Relaxed structures from a DFT study of a C vacancy near the interface of SiO2 on the polar faces of 4H-SiC

They can include metastable forms and reference structures, such as a clean host or a free molecule. Learned potentials proposed many of the starting structures, and made any amorphous part.

A periodic cell (C90H8O63Si120, charge -1, net moment 1 μB), relaxed in r2SCAN:
281
Lattice="11.0972 0 0 -0.4268 11.089 0 -0.8096 0.6209 25.9901" pbc="T T T"
C 4.063 4.622 0.495
C 4.927 1.619 0.642
C 3.17 7.61 0.606
C 7.957 1.025 0.735
C 1.885 2.372 0.75
C 0.973 5.289 0.723
C 6.168 6.84 0.673
C 8.272 9.014 0.694
C 2.311 10.548 0.74
C 10.848 0.1 0.754
C 10.014 3.038 0.78
C 7.035 3.866 0.775
C 9.185 6.049 0.816
C 0.174 8.274 0.778
C 5.299 9.802 0.771
Si 3.624 2.886 1.233
Si 2.756 5.843 1.165
Si 5.744 5.112 1.284
Si 7.854 7.305 1.346
Si 4.881 8.064 1.309
Si 1.89 8.805 1.322
Si 7.025 10.306 1.272
Si 1.458 0.651 1.373
Si 6.59 2.152 1.355
Si 0.606 3.568 1.382
Si 8.737 4.3 1.394
Si -0.221 6.576 1.435
Si 9.982 9.486 1.372
Si 4.023 11.02 1.366
Si 9.629 1.35 1.493
C 2.753 5.835 3.112
C 1.462 0.664 3.248
C 6.583 2.12 3.243
C 3.615 2.889 3.157
C 5.736 5.086 3.182
C 7.88 7.304 3.227
C 4.897 8.027 3.165
C 1.889 8.792 3.189
C 7.021 10.295 3.189
C 4.016 11.014 3.237
C 9.594 1.375 3.326
C 0.616 3.602 3.258
C 8.736 4.338 3.266
C -0.214 6.566 3.289
C 9.997 9.515 3.251
Si 5.305 3.367 3.841
Si 2.338 4.125 3.819
Si 7.439 5.58 3.849
Si 4.458 6.316 3.805
Si 6.582 8.548 3.822
Si 6.132 0.39 3.876
Si 3.177 1.167 3.86
Si 0.203 1.888 3.918
Si 8.285 2.612 3.893
Si 10.448 4.842 3.892
Si 1.513 7.086 3.855
Si 9.586 7.799 3.884
Si 3.613 9.237 3.876
Si 0.628 10.019 3.875
Si 8.715 10.737 3.897
C 5.305 3.364 5.743
C 2.329 4.153 5.734
C 7.445 5.588 5.741
C 4.468 6.288 5.705
C 1.573 7.175 5.742
C 6.562 8.548 5.722
C 6.055 0.331 5.772
C 3.136 1.235 5.755
C 0.169 1.916 5.795
C 8.261 2.612 5.774
C 10.452 4.878 5.771
C 9.587 7.817 5.766
C 0.641 10.056 5.761
C 8.7 10.748 5.78
Si 4.812 8.036 6.323
Si 1.457 0.692 6.395
Si 9.556 1.391 6.385
Si 6.53 2.088 6.382
Si 3.598 2.917 6.386
Si 0.633 3.645 6.378
Si 8.727 4.359 6.368
Si 5.737 5.093 6.356
Si 2.766 5.878 6.369
Si -0.167 6.635 6.363
Si 7.857 7.325 6.356
Si 2.171 9.029 6.392
Si 10.031 9.538 6.39
Si 6.97 10.255 6.393
Si 3.814 10.969 6.474
C 8.733 4.367 8.249
C 5.729 5.118 8.245
C -0.2 6.604 8.243
C 7.865 7.341 8.235
C 1.475 0.687 8.299
C 9.569 1.399 8.263
C 6.573 2.132 8.267
C 3.609 2.905 8.294
C 0.642 3.643 8.262
C 2.764 5.862 8.28
C 4.887 8.072 8.268
C 1.929 8.829 8.305
C 10.017 9.548 8.281
C 7.006 10.283 8.29
C 4.027 11.06 8.362
Si 6.993 3.866 8.836
Si 9.171 6.129 8.818
Si 7.866 0.922 8.916
Si 1.907 2.416 8.928
Si 10.038 3.116 8.851
Si 4.031 4.627 8.917
Si 1.059 5.365 8.906
Si 6.163 6.845 8.88
Si 3.191 7.589 8.92
Si 0.221 8.324 8.889
Si 8.299 9.056 8.897
Si 5.297 9.796 8.926
Si -0.665 11.279 8.909
Si 4.88 1.675 8.962
Si 2.329 10.542 8.951
C 10.049 3.108 10.718
C 6.986 3.861 10.694
C 9.165 6.132 10.675
C 7.873 0.934 10.834
C 1.906 2.425 10.843
C 4.037 4.627 10.834
C 1.052 5.358 10.825
C 6.168 6.84 10.791
C 3.193 7.582 10.837
C 0.194 8.312 10.795
C 8.295 9.058 10.801
C 5.305 9.795 10.84
C 2.318 10.546 10.839
C -0.671 11.289 10.809
C 4.879 1.676 10.896
Si 8.732 4.369 11.107
Si 1.467 0.693 11.428
Si 5.771 5.106 11.395
Si -0.256 6.579 11.398
Si 7.882 7.311 11.39
Si 1.894 8.814 11.431
Si 10.013 9.555 11.401
Si 7.017 10.29 11.446
Si 9.584 1.438 11.457
Si 6.605 2.179 11.462
Si 3.599 2.92 11.513
Si 0.602 3.638 11.461
Si 2.764 5.861 11.462
Si 4.901 8.071 11.47
Si 4.019 11.016 11.491
C 8.737 4.354 12.835
C 1.471 0.694 13.289
C 5.813 5.093 13.284
C -0.286 6.549 13.307
C 7.9 7.285 13.294
C 1.875 8.809 13.312
C 10.014 9.573 13.278
C 7.019 10.292 13.341
C 9.581 1.467 13.445
C 6.62 2.19 13.401
C 0.562 3.641 13.424
C 2.78 5.872 13.375
C 4.918 8.066 13.423
C 4.018 10.995 13.42
C 3.579 2.936 13.482
Si 7.634 5.453 13.809
Si 8.354 2.894 13.894
Si 10.193 4.809 13.861
Si 4.551 6.311 13.936
Si 1.417 7.085 13.91
Si 9.595 7.829 13.857
Si 0.615 10.059 13.901
Si 8.727 10.791 13.942
Si 6.168 0.44 13.975
Si 3.161 1.162 13.979
Si 0.221 1.89 14.009
Si 5.346 3.425 13.975
Si 6.66 8.539 13.974
Si 3.554 9.229 14.044
Si 2.244 4.209 14.055
C 8.718 4.424 15.161
H 1.254 7.153 15.358
O 9.538 7.96 15.493
O 6.056 0.439 15.595
O 2.955 1.042 15.615
O 5.509 3.633 15.613
O 4.784 6.173 15.571
O 6.987 8.575 15.613
O 0.666 10.226 15.553
O 8.732 10.534 15.579
O 0.424 1.676 15.677
O 1.989 4.491 15.677
O 3.324 8.953 15.668
Si 8.486 9.021 16.141
Si 1.527 0.56 16.236
H 8.699 4.466 16.247
Si 5.181 4.923 16.534
H 10.393 1.752 17.097
Si 2.395 5.139 17.112
O 2.438 6.756 17.119
Si 3.074 8.253 17.122
Si 6.217 0.755 17.153
O 7.439 1.795 17.325
O 3.877 4.577 17.429
O 6.271 5.289 17.668
O 8.753 8.968 17.711
O 1.648 0.426 17.84
O 4.879 1.46 17.757
O 4.537 8.185 17.798
O 6.078 10.414 17.878
O 10.007 1.533 17.959
O 2.086 9.112 18.078
O 1.494 4.584 18.338
Si 8.599 2.157 18.391
O 8.718 3.779 18.527
Si 5.575 9.073 18.643
O 8.946 6.487 18.704
Si 8.387 7.994 18.942
Si 1.474 10.334 18.949
O 6.775 8.07 19.05
Si 4.551 2.22 19.155
O 2.987 2.602 19.287
Si 5.878 5.045 19.262
O 5.482 3.49 19.425
Si 8.698 5.082 19.491
Si 1.876 3.705 19.66
H 4.829 5.941 19.738
O 0.059 10.026 19.656
O 8.15 1.452 19.779
O 4.849 9.559 19.988
O 7.224 5.237 20.144
O 0.519 2.999 20.198
O 2.501 10.675 20.178
O 4.964 1.168 20.302
O 9.042 8.593 20.278
O 9.798 4.875 20.649
Si 4.054 10.769 20.682
Si 10.087 9.696 20.823
O 2.431 4.651 20.883
Si 8.659 1.168 21.283
Si -0.522 3.605 21.299
O 9.246 10.989 21.313
O 9.513 2.479 21.724
O 1.04 6.693 21.746
O -0.236 9.022 22.075
O 7.341 0.933 22.21
Si 1.648 5.249 22.181
O 4.516 10.667 22.23
O 0.408 4.216 22.498
Si 0.187 7.631 22.759
Si 5.619 11.521 23.078
O 9.958 6.79 23.201
O 2.53 5.513 23.507
O 5.218 1.57 23.833
O 1.146 7.908 24.035
O 8.837 4.446 24.091
O 4.092 3.689 24.209
O 9.761 2.021 24.309
O 5.08 5.975 24.286
O 3.941 8.17 24.252
O 6.679 8.241 24.255
O 2.383 10.104 24.317
O 8.705 10.368 24.322
O 6.161 10.645 24.304
O -0.004 11.23 24.318
O 2.621 1.57 24.352
Si 9.586 5.866 24.473
Si 3.679 5.167 24.606
Si 4.068 2.197 24.755
Si 5.328 7.496 24.804
Si 2.446 8.55 24.758
Si 7.316 9.659 24.835
Si 1.496 11.307 24.896
Si 9.632 11.616 24.885
Si 8.798 3.11 25.047
O 7.444 2.129 25.323
O -0.095 5.662 25.279
O 8.535 6.741 25.352
H 0.994 3.01 25.645
H 6.262 4.465 25.671
H -0.676 8.842 25.674
H 4.455 10.448 25.669

A periodic cell (C90H8O63Si120, charge -1, net moment 1 μB), relaxed in r2SCAN:
281
Lattice="11.0972 0 0 -0.4268 11.089 0 -0.8096 0.6209 25.9901" pbc="T T T"
C 4.087 4.604 0.494
C 4.957 1.603 0.65
C 6.21 6.816 0.638
C 3.201 7.589 0.6
C 7.99 1.015 0.726
C 0.999 5.272 0.72
C 8.308 8.999 0.685
C 5.337 9.791 0.749
C 10.88 0.085 0.761
C 1.911 2.351 0.762
C 10.041 3.026 0.779
C 7.062 3.857 0.763
C 9.215 6.039 0.807
C 0.221 8.261 0.804
C 2.349 10.526 0.762
Si 3.651 2.866 1.24
Si 2.778 5.824 1.161
Si 6.622 2.146 1.347
Si 5.769 5.101 1.274
Si 7.883 7.291 1.334
Si 4.929 8.041 1.261
Si 7.062 10.297 1.257
Si 1.49 0.629 1.387
Si 0.632 3.552 1.385
Si 8.762 4.292 1.386
Si -0.195 6.559 1.435
Si 1.941 8.783 1.355
Si 10.017 9.471 1.378
Si 4.066 10.999 1.373
Si 9.659 1.339 1.494
C 2.766 5.814 3.108
C 4.961 7.991 3.089
C 6.615 2.128 3.232
C 3.641 2.86 3.166
C 5.751 5.08 3.172
C 7.905 7.297 3.215
C 1.96 8.766 3.243
C 7.062 10.295 3.172
C 1.499 0.636 3.266
C 9.625 1.368 3.328
C 0.637 3.585 3.262
C 8.753 4.337 3.258
C -0.2 6.549 3.287
C 10.038 9.499 3.26
C 4.073 10.983 3.251
Si 5.328 3.367 3.837
Si 2.362 4.1 3.82
Si 7.449 5.582 3.843
Si 4.469 6.32 3.789
Si 6.61 8.549 3.804
Si 6.191 0.405 3.869
Si 3.223 1.123 3.867
Si 0.236 1.869 3.923
Si 8.315 2.615 3.889
Si 10.46 4.826 3.892
Si 1.519 7.051 3.862
Si 9.6 7.785 3.884
Si 3.745 9.175 3.869
Si 0.675 9.987 3.891
Si 8.752 10.728 3.895
C 5.31 3.404 5.74
C 2.346 4.106 5.735
C 7.427 5.608 5.734
C 4.41 6.403 5.683
C 6.521 8.604 5.694
C 6.184 0.438 5.76
C 3.21 1.121 5.773
C 0.214 1.881 5.799
C 8.301 2.635 5.771
C 10.437 4.843 5.771
C 1.469 7.056 5.755
C 9.559 7.807 5.768
C 0.678 10.001 5.788
C 8.742 10.749 5.779
Si 4.58 8.351 6.165
Si 5.695 5.171 6.341
Si 7.8 7.358 6.344
Si 1.502 0.648 6.411
Si 9.583 1.392 6.385
Si 6.581 2.156 6.379
Si 3.624 2.874 6.387
Si 0.64 3.622 6.38
Si 8.715 4.371 6.367
Si 2.76 5.849 6.367
Si -0.237 6.581 6.374
Si 10.03 9.518 6.401
Si 7.007 10.277 6.38
Si 1.967 8.759 6.486
Si 4.073 10.976 6.486
C 8.712 4.376 8.248
C 5.699 5.145 8.232
C 7.828 7.359 8.227
C 4.821 8.127 8.22
C 1.471 0.679 8.305
C 9.566 1.404 8.262
C 6.568 2.154 8.267
C 3.602 2.903 8.292
C 0.631 3.639 8.263
C 2.74 5.862 8.279
C -0.239 6.595 8.256
C 9.995 9.547 8.29
C 6.994 10.298 8.285
C 1.861 8.805 8.36
C 4.026 11.069 8.366
Si 6.969 3.891 8.831
Si 9.129 6.137 8.822
Si 6.104 6.889 8.839
Si 7.856 0.935 8.913
Si 1.898 2.414 8.929
Si 10.022 3.124 8.85
Si 4.012 4.634 8.911
Si 1.035 5.364 8.909
Si 3.174 7.591 8.926
Si 0.165 8.311 8.929
Si 8.271 9.067 8.898
Si 5.284 9.798 8.93
Si 2.318 10.537 8.948
Si -0.677 11.278 8.913
Si 4.872 1.686 8.965
C 10.03 3.115 10.717
C 6.963 3.876 10.69
C 9.135 6.141 10.678
C 7.858 0.944 10.833
C 1.89 2.427 10.842
C 4.015 4.631 10.829
C 1.029 5.362 10.828
C 6.135 6.86 10.769
C 3.171 7.585 10.843
C 0.161 8.31 10.822
C 8.274 9.068 10.802
C 5.292 9.806 10.845
C 2.307 10.544 10.836
C -0.686 11.291 10.812
C 4.864 1.683 10.896
Si 8.709 4.377 11.107
Si 1.453 0.694 11.427
Si 5.748 5.123 11.384
Si -0.285 6.578 11.409
Si 7.851 7.322 11.383
Si 1.873 8.814 11.436
Si 9.988 9.561 11.412
Si 7 10.3 11.448
Si 9.567 1.445 11.458
Si 6.589 2.191 11.46
Si 3.583 2.926 11.511
Si 0.584 3.641 11.462
Si 2.743 5.864 11.464
Si 4.879 8.082 11.47
Si 4.006 11.021 11.493
C 8.718 4.358 12.835
C 1.456 0.697 13.288
C 5.793 5.103 13.275
C -0.309 6.55 13.316
C 7.876 7.292 13.29
C 1.856 8.814 13.316
C 9.993 9.58 13.286
C 7.003 10.3 13.343
C 9.564 1.473 13.447
C 6.603 2.198 13.398
C 0.544 3.645 13.425
C 2.761 5.876 13.377
C 4.898 8.074 13.422
C 4.001 11.001 13.421
C 3.562 2.942 13.48
Si 7.614 5.46 13.805
Si 8.335 2.9 13.895
Si 10.173 4.812 13.866
Si 4.533 6.319 13.934
Si 1.397 7.089 13.913
Si 9.572 7.833 13.858
Si 0.596 10.063 13.905
Si 8.708 10.799 13.948
Si 6.151 0.448 13.974
Si 3.145 1.167 13.979
Si 0.205 1.894 14.009
Si 5.329 3.434 13.97
Si 6.64 8.546 13.975
Si 3.537 9.235 14.045
Si 2.227 4.213 14.056
C 8.696 4.429 15.161
H 1.235 7.158 15.362
O 9.514 7.963 15.494
O 6.047 0.448 15.595
O 2.941 1.049 15.615
O 5.495 3.642 15.607
O 4.771 6.181 15.569
O 6.966 8.583 15.614
O 0.651 10.231 15.556
O 8.712 10.541 15.585
O 0.411 1.68 15.676
O 1.977 4.492 15.68
O 3.312 8.961 15.669
Si 8.465 9.027 16.144
Si 1.515 0.565 16.238
H 8.674 4.471 16.247
Si 5.171 4.93 16.531
H 10.385 1.76 17.086
Si 2.386 5.145 17.111
O 2.427 6.762 17.116
Si 3.068 8.256 17.122
Si 6.211 0.756 17.153
O 7.433 1.797 17.328
O 3.868 4.585 17.428
O 6.263 5.295 17.664
O 8.739 8.972 17.713
O 1.641 0.43 17.842
O 4.872 1.458 17.756
O 4.533 8.183 17.794
O 6.072 10.414 17.875
O 10.005 1.542 17.95
O 2.087 9.118 18.082
O 1.488 4.591 18.34
Si 8.597 2.161 18.389
O 8.712 3.783 18.527
Si 5.567 9.074 18.642
O 8.94 6.491 18.708
Si 8.379 7.998 18.946
Si 1.471 10.338 18.951
O 6.766 8.072 19.056
Si 4.545 2.221 19.152
O 2.98 2.602 19.277
Si 5.872 5.048 19.258
O 5.477 3.492 19.418
Si 8.693 5.085 19.492
Si 1.873 3.705 19.656
H 4.823 5.942 19.737
O 0.056 10.02 19.652
O 8.159 1.452 19.779
O 4.836 9.562 19.983
O 7.217 5.239 20.142
O 0.515 3.002 20.195
O 2.494 10.682 20.183
O 4.959 1.173 20.302
O 9.034 8.598 20.281
O 9.793 4.876 20.65
Si 4.05 10.774 20.683
Si 10.088 9.694 20.823
O 2.439 4.642 20.881
Si 8.668 1.169 21.282
Si -0.523 3.609 21.299
O 9.259 10.993 21.316
O 9.515 2.483 21.729
O 1.059 6.691 21.74
O -0.23 9.015 22.07
O 7.349 0.93 22.205
Si 1.659 5.244 22.178
O 4.522 10.669 22.228
O 0.412 4.219 22.495
Si 0.204 7.627 22.752
Si 5.635 11.51 23.076
O 9.98 6.779 23.197
O 2.542 5.5 23.505
O 5.243 1.553 23.851
O 1.163 7.904 24.026
O 8.865 4.433 24.089
O 4.1 3.669 24.208
O 3.964 8.147 24.242
O 6.709 8.226 24.231
O 9.802 2.008 24.314
O 5.099 5.951 24.261
O 2.417 10.089 24.325
O 8.736 10.359 24.319
O 6.191 10.625 24.289
O 0.028 11.204 24.336
O 2.642 1.55 24.369
Si 9.612 5.855 24.469
Si 3.697 5.151 24.599
Si 4.088 2.181 24.765
Si 5.361 7.472 24.777
Si 2.471 8.531 24.752
Si 7.346 9.642 24.822
Si 1.527 11.284 24.914
Si 9.663 11.601 24.891
Si 8.832 3.098 25.045
O 7.48 2.118 25.316
O -0.072 5.648 25.276
O 8.562 6.734 25.344
H 4.492 10.463 25.649
H 1.018 2.981 25.657
H 6.289 4.461 25.659
H -0.603 8.838 25.698

A periodic cell (C90H8O63Si120, charge -1, net moment 1 μB), relaxed in r2SCAN:
281
Lattice="11.0972 0 0 -0.4268 11.089 0 -0.8096 0.6209 25.9901" pbc="T T T"
C 4.063 4.608 0.503
C 4.934 1.607 0.649
C 3.173 7.595 0.603
C 7.965 1.022 0.73
C 0.972 5.278 0.72
C 6.167 6.833 0.669
C 8.277 9.007 0.689
C 10.856 0.091 0.76
C 1.89 2.357 0.761
C 10.017 3.032 0.779
C 7.033 3.867 0.77
C 9.18 6.044 0.803
C 0.176 8.262 0.772
C 5.309 9.794 0.762
C 2.322 10.532 0.752
Si 3.63 2.868 1.244
Si 2.754 5.827 1.166
Si 6.598 2.154 1.349
Si 5.74 5.111 1.292
Si 7.852 7.301 1.342
Si 4.884 8.058 1.3
Si 1.892 8.784 1.321
Si 7.035 10.303 1.265
Si 1.468 0.635 1.383
Si 0.609 3.556 1.384
Si 8.736 4.298 1.387
Si -0.229 6.562 1.423
Si 9.986 9.475 1.369
Si 4.039 11.005 1.372
Si 9.637 1.345 1.494
C 2.747 5.816 3.112
C 6.596 2.135 3.232
C 3.626 2.861 3.172
C 5.724 5.095 3.189
C 7.87 7.307 3.221
C 4.898 8.027 3.154
C 1.887 8.759 3.19
C 10.004 9.5 3.25
C 7.039 10.301 3.178
C 1.482 0.638 3.261
C 9.609 1.373 3.328
C 0.621 3.586 3.26
C 8.731 4.341 3.258
C -0.235 6.547 3.274
C 4.047 10.99 3.251
Si 5.312 3.374 3.845
Si 2.349 4.098 3.822
Si 7.43 5.587 3.85
Si 4.443 6.337 3.824
Si 1.483 7.038 3.837
Si 6.577 8.563 3.824
Si 6.177 0.413 3.871
Si 3.21 1.122 3.877
Si 0.224 1.869 3.921
Si 8.301 2.619 3.891
Si 10.441 4.823 3.888
Si 9.573 7.787 3.881
Si 3.605 9.212 3.862
Si 0.635 9.989 3.869
Si 8.733 10.733 3.893
C 5.315 3.407 5.746
C 2.359 4.086 5.736
C 7.426 5.608 5.741
C 4.413 6.434 5.713
C 1.45 7.011 5.729
C 6.537 8.61 5.711
C 6.236 0.47 5.754
C 3.249 1.065 5.781
C 0.232 1.87 5.796
C 8.316 2.641 5.772
C 10.437 4.831 5.767
C 9.559 7.801 5.765
C 0.674 9.986 5.765
C 8.758 10.749 5.776
Si 7.807 7.355 6.35
Si 4.663 8.425 6.323
Si 1.525 0.626 6.404
Si 9.598 1.393 6.383
Si 6.601 2.17 6.381
Si 3.639 2.842 6.39
Si 0.649 3.613 6.378
Si 8.72 4.37 6.369
Si 5.693 5.179 6.35
Si 2.768 5.837 6.366
Si -0.243 6.563 6.366
Si 1.959 8.703 6.374
Si 10.036 9.513 6.393
Si 7.032 10.29 6.384
Si 4.197 10.909 6.493
C 5.712 5.141 8.241
C -0.225 6.59 8.247
C 7.843 7.355 8.232
C 1.487 0.67 8.298
C 9.581 1.402 8.26
C 6.584 2.154 8.271
C 3.616 2.896 8.294
C 0.644 3.633 8.261
C 8.725 4.375 8.251
C 2.751 5.856 8.277
C 4.852 8.114 8.27
C 1.901 8.802 8.294
C 10.012 9.543 8.282
C 7.013 10.298 8.29
C 4.053 11.069 8.376
Si 10.036 3.12 8.85
Si 6.984 3.888 8.837
Si 9.146 6.135 8.823
Si 7.873 0.935 8.916
Si 1.913 2.406 8.924
Si 4.024 4.628 8.912
Si 1.048 5.358 8.906
Si 6.129 6.874 8.863
Si 3.186 7.584 8.921
Si 0.195 8.311 8.901
Si 8.29 9.064 8.899
Si 2.343 10.531 8.927
Si -0.659 11.274 8.907
Si 4.888 1.684 8.97
Si 5.305 9.803 8.95
C 10.045 3.112 10.717
C 6.978 3.872 10.695
C 9.152 6.138 10.678
C 7.875 0.941 10.836
C 1.906 2.422 10.839
C 4.03 4.627 10.83
C 1.045 5.357 10.825
C 6.155 6.853 10.783
C 3.185 7.581 10.839
C 0.186 8.308 10.801
C 8.292 9.063 10.803
C 2.325 10.536 10.822
C -0.669 11.288 10.806
C 4.882 1.681 10.901
C 5.313 9.802 10.858
Si 8.726 4.373 11.108
Si 1.471 0.688 11.419
Si 5.763 5.116 11.391
Si -0.266 6.576 11.401
Si 7.87 7.318 11.388
Si 1.891 8.811 11.43
Si 10.009 9.557 11.404
Si 9.584 1.441 11.456
Si 6.605 2.188 11.464
Si 3.598 2.922 11.512
Si 0.6 3.636 11.459
Si 2.757 5.86 11.462
Si 4.895 8.077 11.473
Si 7.02 10.297 11.454
Si 4.021 11.018 11.492
C 8.734 4.355 12.836
C 1.472 0.692 13.283
C 5.809 5.098 13.282
C -0.292 6.549 13.309
C 7.893 7.288 13.294
C 1.871 8.811 13.311
C 10.011 9.575 13.28
C 7.02 10.297 13.347
C 9.581 1.469 13.445
C 6.619 2.194 13.403
C 0.56 3.641 13.422
C 2.776 5.873 13.376
C 4.913 8.069 13.425
C 4.015 10.997 13.42
C 3.576 2.938 13.482
Si 7.63 5.455 13.808
Si 8.353 2.896 13.896
Si 10.19 4.81 13.862
Si 4.546 6.314 13.936
Si 1.413 7.087 13.909
Si 9.59 7.83 13.857
Si 0.613 10.059 13.9
Si 8.727 10.794 13.946
Si 6.166 0.443 13.976
Si 3.159 1.163 13.978
Si 0.221 1.89 14.005
Si 5.343 3.429 13.974
Si 6.656 8.542 13.977
Si 3.551 9.232 14.045
Si 2.241 4.21 14.055
C 8.716 4.426 15.162
H 1.25 7.157 15.357
O 9.533 7.96 15.493
O 6.053 0.44 15.596
O 2.952 1.044 15.614
O 5.506 3.637 15.612
O 4.779 6.176 15.572
O 6.983 8.579 15.615
O 0.664 10.226 15.552
O 8.733 10.536 15.583
O 0.423 1.676 15.672
O 1.985 4.49 15.678
O 3.32 8.957 15.668
Si 8.483 9.023 16.143
Si 1.525 0.56 16.235
H 8.697 4.468 16.248
Si 5.178 4.926 16.534
H 10.388 1.753 17.09
Si 2.392 5.141 17.112
O 2.433 6.758 17.116
Si 3.072 8.254 17.121
Si 6.213 0.755 17.154
O 7.437 1.795 17.326
O 3.874 4.58 17.429
O 6.268 5.292 17.668
O 8.749 8.968 17.713
O 1.644 0.426 17.839
O 4.875 1.461 17.754
O 4.536 8.182 17.794
O 6.073 10.415 17.881
O 10.007 1.537 17.954
O 2.088 9.114 18.08
O 1.493 4.588 18.341
Si 8.598 2.158 18.39
O 8.715 3.78 18.527
Si 5.57 9.073 18.643
O 8.942 6.487 18.706
Si 8.383 7.994 18.945
Si 1.471 10.335 18.948
O 6.771 8.072 19.054
Si 4.548 2.22 19.152
O 2.984 2.602 19.284
Si 5.875 5.045 19.262
O 5.48 3.489 19.422
Si 8.695 5.082 19.493
Si 1.875 3.704 19.66
H 4.825 5.94 19.74
O 0.056 10.019 19.653
O 8.155 1.451 19.779
O 4.837 9.556 19.985
O 7.22 5.236 20.145
O 0.517 2.999 20.197
O 2.495 10.679 20.18
O 4.963 1.167 20.298
O 9.038 8.592 20.281
O 9.795 4.873 20.651
Si 4.049 10.77 20.68
Si 10.086 9.693 20.823
O 2.433 4.645 20.886
Si 8.662 1.167 21.282
Si -0.524 3.605 21.299
O 9.251 10.989 21.313
O 9.513 2.478 21.727
O 1.044 6.689 21.745
O -0.235 9.017 22.073
O 7.342 0.93 22.206
Si 1.65 5.245 22.183
O 4.514 10.669 22.227
O 0.407 4.214 22.499
Si 0.188 7.626 22.755
Si 5.621 11.518 23.075
O 9.96 6.782 23.196
O 2.53 5.507 23.511
O 5.224 1.565 23.838
O 1.143 7.901 24.033
O 8.841 4.436 24.085
O 4.086 3.678 24.215
O 3.941 8.157 24.246
O 9.773 2.013 24.313
O 5.079 5.963 24.288
O 6.679 8.233 24.252
O 2.388 10.092 24.321
O 8.71 10.363 24.322
O 6.166 10.637 24.296
O 0.004 11.217 24.329
O 2.626 1.556 24.361
Si 9.586 5.858 24.467
Si 3.678 5.157 24.612
Si 4.071 2.187 24.761
Si 5.329 7.487 24.801
Si 2.448 8.536 24.755
Si 7.319 9.652 24.83
Si 1.504 11.293 24.906
Si 9.639 11.607 24.889
Si 8.805 3.104 25.045
O 7.452 2.125 25.319
O -0.097 5.652 25.276
O 8.53 6.733 25.339
H 1.003 2.989 25.655
H 6.256 4.478 25.666
H -0.675 8.832 25.668
H 4.466 10.446 25.661
